Relaxed crystal structures

Co4Ni15Zn (P4/mmm), relaxed in r2SCAN:
{"group": "P4/mmm", "cell": {"a": 3.49, "c": 17.563}, "sites": [["Co", "2g", 0, 0, 0.2002], ["Co", "2g", 0, 0, 0.401], ["Ni", "1c", 0.5, 0.5, 0], ["Ni", "2e", 0, 0.5, 0.5], ["Ni", "2h", 0.5, 0.5, 0.2016], ["Ni", "2h", 0.5, 0.5, 0.4], ["Ni", "4i", 0, 0.5, 0.1027], ["Ni", "4i", 0, 0.5, 0.3011], ["Zn", "1a", 0, 0, 0]]}

HfCo2Zn (Fm-3m), relaxed in r2SCAN:
{"group": "Fm-3m", "cell": {"a": 6.009}, "sites": [["Hf", "4a", 0, 0, 0], ["Zn", "4b", 0.5, 0.5, 0.5], ["Co", "8c", 0.25, 0.25, 0.25]]}

Co2ZnB2 (Cmmm), relaxed in r2SCAN:
{"group": "Cmmm", "cell": {"a": 2.965, "b": 11.189, "c": 2.709}, "sites": [["Zn", "2a", 0, 0, 0], ["Co", "4j", 0, 0.3467, 0.5], ["B", "4i", 0, 0.2048, 0]]}

Co4ZnB4 (Immm), relaxed in r2SCAN:
{"group": "Immm", "cell": {"a": 2.975, "b": 18.073, "c": 2.835}, "sites": [["Zn", "2a", 0, 0, 0], ["Co", "4g", 0, 0.4061, 0], ["Co", "4h", 0, 0.2056, 0.5], ["B", "4g", 0, 0.1234, 0], ["B", "4h", 0, 0.3204, 0.5]]}

Co3ZnB (Pm-3m), relaxed in r2SCAN:
{"group": "Pm-3m", "cell": {"a": 3.807}, "sites": [["Zn", "1a", 0, 0, 0], ["B", "1b", 0.5, 0.5, 0.5], ["Co", "3c", 0, 0.5, 0.5]]}

Ta3Co4Zn (Im-3m), relaxed in r2SCAN:
{"group": "Im-3m", "cell": {"a": 6.041}, "sites": [["Zn", "2a", 0, 0, 0], ["Ta", "6b", 0, 0.5, 0.5], ["Co", "8c", 0.25, 0.25, 0.25]]}

Ta3Co4Zn (R-3m), relaxed in r2SCAN:
{"group": "R-3m", "cell": {"a": 4.253, "c": 20.972}, "sites": [["Zn", "3a", 0, 0, 0], ["Ta", "3b", 0, 0, 0.5], ["Ta", "6c", 0, 0, 0.2556], ["Co", "6c", 0, 0, 0.1269], ["Co", "6c", 0, 0, 0.3779]]}
